Relaxed structures from a DFT study of randomly placed C vacancies in WC (P-6m2); 5.9 per 100 lattice sites, or 12% of the C sites

They can include metastable forms, forms that only their symmetry keeps from distorting, and reference structures, such as a clean host or a free molecule. Many lattices were held, and may come from another functional. Learned potentials proposed many of the starting structures, and made any amorphous part.

A periodic cell (90 C and 102 W atoms), relaxed in PBEsol with the lattice free:
192
Lattice="8.6449 0.0105 -8.4999 5.755 9.9844 5.6456 7.1906 -7.5015 8.4953" pbc="T T T"
W 8.673 0.004 -5.682
W 10.103 2.507 -5.685
C 11.562 1.662 -4.3
C 10.12 4.155 -4.256
C 7.258 -0.823 -4.227
C 8.679 1.629 -4.246
W 11.601 -0.213 -3.149
W 10.133 2.455 -2.864
W 8.656 4.984 -2.851
W 12.968 7.487 -2.883
W 10.074 -2.477 -2.766
W 12.946 -2.53 -2.765
W 5.778 -0.008 -2.837
W 8.744 -0.043 -2.81
W 7.229 2.484 -2.848
W 12.959 2.494 -2.842
W 11.542 4.981 -2.823
W 14.406 9.979 -2.836
C 12.909 -0.805 -1.471
C 8.627 -3.319 -1.386
C 11.492 -3.338 -1.39
C 14.395 -3.334 -1.398
C 4.292 -0.84 -1.415
C 7.236 -0.842 -1.412
C 8.694 1.625 -1.431
C 5.78 1.657 -1.433
C 14.382 1.676 -1.431
C 10.098 4.135 -1.432
C 7.212 4.152 -1.427
C 12.989 4.174 -1.429
C 11.564 6.668 -1.426
C 12.975 9.135 -1.434
W 11.483 0.01 -0.07
W 11.504 -5.002 0.012
W 14.395 -5.001 0.004
W 7.172 -2.51 -0.004
W 10.048 -2.521 0.036
W 12.935 -2.489 0.002
W 15.834 -2.495 -0.003
W 2.861 -0.017 -0.006
W 5.759 -0.01 -0.013
W 8.625 -0.005 0.025
W 14.37 0.009 -0.02
W 4.336 2.506 -0.032
W 7.21 2.486 -0.04
W 10.065 2.504 0.006
W 12.967 2.515 -0.01
W 15.84 2.518 -0.004
W 8.645 4.992 -0.031
W 11.532 4.995 -0.015
W 14.418 5.024 0.004
W 10.091 7.49 -0.025
W 13.008 7.493 0.005
W 11.535 9.98 -0.017
W 15.921 7.56 0.067
C 12.954 -5.84 1.417
C 15.836 -5.835 1.403
C 8.573 -3.337 1.427
C 11.495 -3.335 1.422
C 14.388 -3.329 1.41
C 17.287 -3.324 1.401
C 1.429 -0.854 1.418
C 7.177 -0.852 1.421
C 4.337 -0.838 1.406
C 10.067 -0.836 1.385
C 12.925 -0.819 1.38
C 15.825 -0.828 1.397
C 2.903 1.69 1.363
C 5.791 1.683 1.398
C 8.614 1.679 1.406
C 11.512 1.654 1.367
C 14.393 1.678 1.396
C 17.276 1.667 1.401
C 4.368 4.172 1.408
C 10.053 4.171 1.419
C 12.972 4.172 1.4
C 15.843 4.195 1.408
C 8.622 6.634 1.41
C 11.541 6.67 1.395
C 14.466 6.681 1.422
C 10.09 9.154 1.4
W 2.897 0.061 2.729
W 8.603 -4.994 2.822
W 11.51 -5.003 2.829
W 14.404 -5.007 2.829
W 10.055 -2.498 2.831
W 12.948 -2.498 2.823
W 15.84 -2.503 2.82
W 5.745 0.014 2.806
W 8.627 0.002 2.834
W 11.501 0.005 2.808
W 14.386 0 2.814
W 17.276 -0.007 2.815
W 4.342 2.504 2.792
W 10.071 2.503 2.799
W 12.94 2.498 2.807
W 15.83 2.498 2.824
W 18.711 2.501 2.819
W 2.9 4.986 2.796
W 5.81 5.005 2.82
W 8.639 5.014 2.848
W 11.52 5 2.794
W 14.397 5 2.825
W 17.265 4.996 2.848
W 7.203 7.5 2.808
W 10.075 7.486 2.817
W 12.969 7.486 2.828
W 7.139 -2.491 2.867
W 4.208 -2.389 2.945
W 7.201 2.507 2.852
C 10.067 -5.832 4.237
C 12.967 -5.842 4.245
C 8.61 -3.325 4.239
C 11.508 -3.335 4.238
C 14.404 -3.344 4.236
C 18.727 -0.87 4.226
C 7.165 -0.818 4.25
C 10.063 -0.83 4.235
C 12.941 -0.833 4.227
C 15.835 -0.842 4.233
C 5.752 1.663 4.239
C 8.651 1.685 4.245
C 11.487 1.678 4.231
C 14.384 1.66 4.228
C 17.276 1.654 4.23
C 20.18 1.663 4.218
C 12.931 4.156 4.222
C 15.819 4.157 4.238
C 18.703 4.152 4.238
C 11.492 6.628 4.247
C 5.768 6.653 4.238
C 5.692 -3.299 4.264
C 7.204 4.167 4.254
C 8.623 6.683 4.269
W 11.516 -5.006 5.646
W 12.959 -2.509 5.644
W 11.506 0 5.647
W 14.391 -0.01 5.64
W 17.281 -0.014 5.645
W 12.938 2.494 5.643
W 15.825 2.485 5.647
W 18.718 2.482 5.649
W 11.425 4.91 5.591
W 5.734 -4.997 5.672
W 8.621 -5.007 5.654
W 7.172 -2.496 5.671
W 10.064 -2.503 5.653
W 5.744 0.008 5.676
W 8.628 0.009 5.658
W 7.2 2.52 5.665
W 10.075 2.536 5.651
W 5.768 4.996 5.651
W 8.647 5.017 5.688
W 14.361 4.987 5.655
W 7.177 7.45 5.718
W 10.071 7.482 5.662
C 7.194 -5.864 7.072
C 10.064 -5.857 7.063
C 8.627 -3.336 7.069
C 11.514 -3.335 7.059
C 15.844 -0.851 7.067
C 7.184 -0.827 7.075
C 10.068 -0.834 7.065
C 12.946 -0.842 7.063
C 8.639 1.695 7.074
C 11.481 1.679 7.059
C 14.377 1.658 7.059
C 17.276 1.652 7.065
C 7.209 4.197 7.089
C 12.869 4.188 7.05
C 15.811 4.152 7.065
C 8.63 6.651 7.113
W 8.631 -5.007 8.473
W 10.081 -2.506 8.48
W 12.961 -2.507 8.454
W 8.626 0 8.485
W 11.512 -0.007 8.471
W 14.394 -0.012 8.472
W 10.062 2.505 8.509
W 12.931 2.5 8.47
W 15.822 2.485 8.469
W 8.62 5.018 8.502
W 11.471 5.035 8.481
C 12.986 -0.869 9.891
C 10.076 -0.847 9.897
C 11.493 1.654 9.888
C 14.379 1.658 9.896
C 10.048 4.179 9.89
C 12.907 4.167 9.874
W 11.527 -0.02 11.305
W 12.938 2.493 11.278
W 15.828 2.485 11.272

A periodic cell (90 C and 102 W atoms), relaxed in PBEsol with the lattice free:
192
Lattice="-5.7728 9.9945 -2.8289 -5.7685 0.0062 11.3288 10.0856 7.4877 5.6638" pbc="T T T"
W -5.768 9.99 -2.828
C -4.332 9.166 -1.406
W -1.443 2.494 0.005
W -2.89 4.995 -0.018
W -4.327 7.495 -0.023
W -1.469 7.511 0
W -5.77 9.992 -0.02
W -2.875 9.982 -0.019
W -1.446 12.486 0.023
C 0.003 1.663 1.412
C -1.461 4.175 1.416
C 1.461 4.158 1.412
C -0.037 6.669 1.405
C -1.489 9.134 1.418
C -7.171 9.163 1.421
C 1.441 9.152 1.417
C -2.891 11.616 1.424
C -0.01 11.63 1.415
C 1.444 14.141 1.433
W -1.437 2.499 2.831
W 1.455 2.493 2.825
W -0.006 5 2.802
W 2.884 5.005 2.847
W -1.427 7.512 2.845
W 1.415 7.487 2.803
W 4.306 7.47 2.844
W -8.653 9.997 2.835
W -2.866 9.974 2.835
W -0.007 9.988 2.835
W 2.876 9.984 2.831
W -1.442 12.467 2.811
W 1.424 12.472 2.821
W 4.315 12.491 2.833
W -0.009 14.967 2.842
W 2.876 14.987 2.82
W -2.88 5.004 2.851
W -4.305 7.51 2.853
W -5.75 9.997 2.855
C 0.02 1.648 4.245
C -2.876 1.666 4.248
C -4.322 4.168 4.248
C -1.426 4.181 4.249
C 1.414 4.19 4.248
C 5.758 6.64 4.239
C -5.75 6.682 4.235
C -2.853 6.673 4.248
C 2.826 6.653 4.243
C 4.301 9.136 4.249
C 7.202 9.134 4.244
C -7.202 9.181 4.243
C -0.031 11.682 4.242
C 2.861 11.677 4.248
C 4.323 4.15 4.263
C 1.414 9.129 4.251
C -4.297 9.189 4.252
C -1.424 9.169 4.256
C 5.761 11.633 4.25
C -5.738 11.675 4.251
C 4.286 14.163 4.262
C 2.858 16.634 4.253
W 1.46 2.503 5.645
W -7.196 7.513 5.639
W 0 10.01 5.647
W -1.48 12.55 5.605
W -4.324 2.503 5.663
W -1.429 2.501 5.658
W -5.777 5.009 5.662
W -2.877 5.011 5.661
W -0.001 5.006 5.687
W 2.869 4.98 5.657
W -4.324 7.511 5.663
W -1.454 7.514 5.7
W 1.42 7.489 5.684
W 4.314 7.472 5.669
W 7.197 7.47 5.67
W -8.656 9.993 5.662
W -5.754 10.008 5.665
W -2.87 10.013 5.69
W 2.867 9.991 5.661
W 5.757 9.978 5.67
W -4.33 12.516 5.688
W 1.414 12.495 5.653
W 4.313 12.492 5.67
W -0.021 14.974 5.71
W 2.872 14.989 5.691
C -2.876 1.669 7.078
C 1.461 4.145 7.082
C -4.33 4.165 7.075
C -1.44 4.172 7.078
C 2.879 6.639 7.078
C 5.757 6.598 7.09
C -5.806 6.672 7.075
C -2.895 6.686 7.087
C -0.015 6.666 7.083
C -10.081 9.143 7.089
C 4.317 9.145 7.079
C 7.2 9.143 7.077
C -7.222 9.152 7.072
C -4.317 9.165 7.084
C -1.431 9.192 7.085
C 1.423 9.176 7.081
C -5.773 11.663 7.087
C -2.864 11.683 7.07
C 2.852 11.663 7.077
C 5.77 11.675 7.078
C 1.432 14.143 7.082
C -1.476 14.151 7.088
C 4.371 14.188 7.083
W -4.325 2.505 8.488
W -1.436 2.508 8.488
W -5.781 5 8.468
W -2.896 5.007 8.494
W -0.015 5.008 8.497
W 2.856 4.999 8.526
W -7.246 7.501 8.48
W -4.358 7.493 8.477
W -1.452 7.501 8.502
W 1.426 7.491 8.497
W 4.315 7.478 8.495
W 7.202 7.477 8.501
W -8.652 9.998 8.492
W -5.769 9.991 8.499
W -2.884 10.006 8.504
W -0.002 9.995 8.523
W 2.871 9.991 8.49
W 5.759 9.986 8.494
W -4.336 12.499 8.508
W -1.464 12.507 8.503
W 1.442 12.49 8.509
W 4.328 12.496 8.491
W -0.018 14.982 8.508
W 2.881 14.99 8.493
C -5.756 1.667 9.911
C -2.877 1.672 9.909
C -7.2 4.172 9.91
C -4.351 4.198 9.907
C -1.447 4.177 9.924
C 1.424 4.174 9.927
C -8.647 6.664 9.917
C -2.94 6.677 9.914
C -0.02 6.667 9.931
C 2.862 6.668 9.932
C 5.761 6.659 9.92
C -7.193 9.147 9.912
C -4.347 9.143 9.912
C -1.458 9.158 9.915
C 1.423 9.155 9.915
C 4.321 9.151 9.912
C -8.627 11.68 9.914
C -5.784 11.68 9.916
C -2.894 11.672 9.915
C -0.013 11.657 9.898
C 2.874 11.66 9.908
C -4.37 14.19 9.927
C -1.482 14.185 9.925
C 1.442 14.159 9.926
C -0.047 16.654 9.915
W -4.314 2.51 11.321
W -1.437 2.509 11.311
W -5.779 5.007 11.341
W -2.897 5.021 11.3
W 0.004 5.005 11.328
W 2.853 4.999 11.332
W -1.469 7.494 11.313
W 1.427 7.504 11.309
W 4.313 7.497 11.315
W -5.774 9.986 11.318
W -2.895 9.993 11.336
W -0.012 9.989 11.339
W 2.873 9.984 11.335
W -4.338 12.489 11.329
W -1.445 12.496 11.331
W 1.428 12.487 11.31
W -0.013 14.989 11.319
W -4.352 7.495 11.353
W -2.911 14.978 11.359
C -2.864 6.661 12.742
C -1.442 9.137 12.748
C 1.433 9.109 12.745
C 4.306 9.139 12.744
C -2.896 11.655 12.75
C 2.855 11.664 12.737
C 0.004 11.669 12.753
C -1.425 14.163 12.756
W 0.008 4.968 14.204
W 1.448 7.483 14.17
W 4.319 7.492 14.181
W -0.012 9.973 14.164
W 2.874 9.98 14.162
W 1.431 12.482 14.186
W -0.005 14.992 14.196
C 2.888 6.657 15.573

A periodic cell (90 C and 102 W atoms), relaxed in PBEsol with the lattice free:
192
Lattice="-7.208 7.4905 5.6736 -10.0832 -7.4794 -2.8416 1.4482 -7.4809 11.3427" pbc="T T T"
C -10.091 -5.794 -1.431
C -7.18 -5.785 -1.429
W -10.081 -7.476 -0.004
W -11.517 -4.99 -0.007
W -8.642 -4.981 -0.031
W -5.759 -4.975 -0.015
W -7.215 -2.494 0.018
W -4.326 -2.505 0.018
C -8.638 -8.302 1.412
C -10.084 -5.823 1.413
C -11.534 -3.356 1.412
C -8.639 -3.35 1.418
C -14.424 -3.333 1.417
C -5.774 -3.332 1.412
C -2.893 -3.309 1.422
C -10.078 -0.84 1.414
C -7.208 -0.829 1.421
C -4.319 -0.833 1.42
C -1.445 -0.842 1.423
W -8.644 -9.964 2.843
W -10.083 -7.478 2.826
W -12.953 -2.486 2.838
W -10.08 -2.493 2.803
W -7.202 -2.491 2.841
W -4.323 -2.48 2.821
W -1.446 -2.492 2.816
W -14.401 0.018 2.827
W -11.51 0.02 2.809
W -8.641 -0.011 2.793
W -5.763 0.02 2.842
W -2.878 0.01 2.808
W -7.21 2.495 2.813
W -4.322 2.506 2.813
W -7.201 -7.456 2.856
W -11.519 -4.984 2.857
W -8.637 -4.988 2.862
W -5.741 -4.966 2.865
C -10.076 -10.803 4.249
C -11.533 -8.316 4.244
C -5.756 -8.301 4.248
C -12.966 -5.803 4.248
C -14.402 -3.296 4.25
C -15.827 -0.816 4.248
C -8.621 -8.312 4.251
C -10.081 -5.806 4.25
C -7.191 -5.799 4.253
C -4.299 -5.787 4.255
C -11.492 -3.294 4.253
C -8.659 -3.295 4.25
C -5.728 -3.303 4.262
C -1.454 -0.859 4.255
C -12.936 -0.811 4.253
C -7.246 -0.795 4.253
C -4.302 -0.813 4.252
C -11.504 1.688 4.252
C -5.782 1.704 4.254
C -10.088 4.131 4.258
W -8.633 -9.975 5.648
W -14.401 0.035 5.638
W -12.964 -7.47 5.678
W -10.08 -7.489 5.68
W -7.194 -7.473 5.676
W -4.308 -7.48 5.652
W -14.414 -4.968 5.679
W -11.525 -4.978 5.669
W -8.637 -4.98 5.67
W -5.747 -4.975 5.676
W -2.859 -4.993 5.691
W -15.848 -2.464 5.656
W -12.959 -2.467 5.674
W -10.076 -2.471 5.685
W -7.208 -2.48 5.669
W -4.314 -2.476 5.693
W -1.44 -2.495 5.695
W -11.529 0.039 5.697
W -8.641 0.011 5.697
W -5.764 0.022 5.671
W -2.884 0.011 5.697
W -10.093 2.507 5.686
W -7.195 2.52 5.695
W -4.327 2.508 5.697
W -8.656 4.971 5.697
W -5.761 4.992 5.691
C -8.652 -13.287 7.082
C -7.222 -10.795 7.083
C -11.517 -8.339 7.087
C -8.643 -8.339 7.088
C -5.735 -8.31 7.084
C -1.442 -5.869 7.09
C -12.967 -5.809 7.09
C -10.077 -5.823 7.086
C -7.198 -5.821 7.095
C -4.295 -5.845 7.087
C -14.437 -3.298 7.086
C -11.53 -3.308 7.084
C -8.65 -3.322 7.092
C -5.763 -3.31 7.091
C -2.882 -3.315 7.087
C -12.988 -0.778 7.089
C -10.094 -0.813 7.081
C -7.203 -0.819 7.084
C -4.325 -0.823 7.089
C -11.564 1.686 7.092
C -8.644 1.661 7.085
C -5.778 1.687 7.085
C -7.198 4.177 7.102
W -7.194 -12.462 8.491
W -10.066 -12.445 8.504
W -11.484 -9.995 8.507
W -8.682 -10.013 8.503
W -5.754 -9.974 8.477
W -12.961 -7.478 8.506
W -10.079 -7.493 8.506
W -7.197 -7.491 8.503
W -4.308 -7.489 8.528
W -1.439 -7.503 8.531
W -14.416 -4.971 8.499
W -11.518 -4.977 8.501
W -8.64 -4.981 8.481
W -5.76 -4.983 8.508
W -2.871 -4.995 8.511
W 0.007 -4.993 8.486
W -12.969 -2.471 8.5
W -10.094 -2.479 8.483
W -7.204 -2.488 8.489
W -4.319 -2.489 8.514
W -1.443 -2.498 8.49
W -11.529 0.02 8.513
W -8.65 0.003 8.51
W -5.767 0.014 8.521
W -10.071 2.51 8.494
W -7.229 2.511 8.496
C -7.201 -10.798 9.913
C -11.51 -8.333 9.919
C -8.648 -8.343 9.917
C -5.756 -8.337 9.924
C -2.883 -8.349 9.928
C -12.968 -5.809 9.917
C -10.065 -5.8 9.922
C -7.216 -5.803 9.917
C -4.32 -5.821 9.926
C -1.407 -5.814 9.919
C -14.399 -3.294 9.923
C -11.498 -3.313 9.912
C -5.786 -3.315 9.925
C -2.854 -3.322 9.928
C -10.078 -0.844 9.926
C -7.216 -0.844 9.924
C -4.324 -0.825 9.927
C -8.638 1.705 9.928
C -5.789 1.695 9.925
W -12.963 -7.478 11.335
W -10.075 -7.489 11.33
W -7.204 -7.481 11.324
W -4.316 -7.488 11.336
W -1.431 -7.486 11.335
W -14.409 -4.976 11.332
W -11.517 -4.975 11.33
W -5.768 -4.981 11.336
W -2.861 -4.986 11.335
W -12.956 -2.479 11.333
W -10.082 -2.498 11.34
W -4.317 -2.493 11.339
W -8.648 -0.002 11.321
W -5.77 0.004 11.342
W -11.519 -9.973 11.366
W -8.649 -9.987 11.356
W -8.642 -4.973 11.352
W -7.202 -2.49 11.367
W -7.221 2.503 11.368
C -12.956 -5.811 12.748
C -14.412 -8.337 12.756
C -11.523 -8.305 12.758
C -10.085 -5.819 12.755
C -7.203 -5.823 12.763
C -4.322 -5.803 12.764
C -1.42 -5.802 12.759
C -11.517 -3.296 12.755
C -8.666 -3.293 12.763
C -5.751 -3.318 12.764
C -2.851 -3.309 12.755
C -7.229 -0.833 12.765
C -4.317 -0.831 12.759
C -5.776 1.654 12.763
W -11.514 -4.973 14.149
W -8.646 -4.98 14.159
W -10.098 -2.511 14.187
W -7.211 -2.513 14.165
W -4.313 -2.5 14.154
W -5.765 -0.01 14.176
C -7.192 -0.862 15.602
W -5.758 -0.003 17
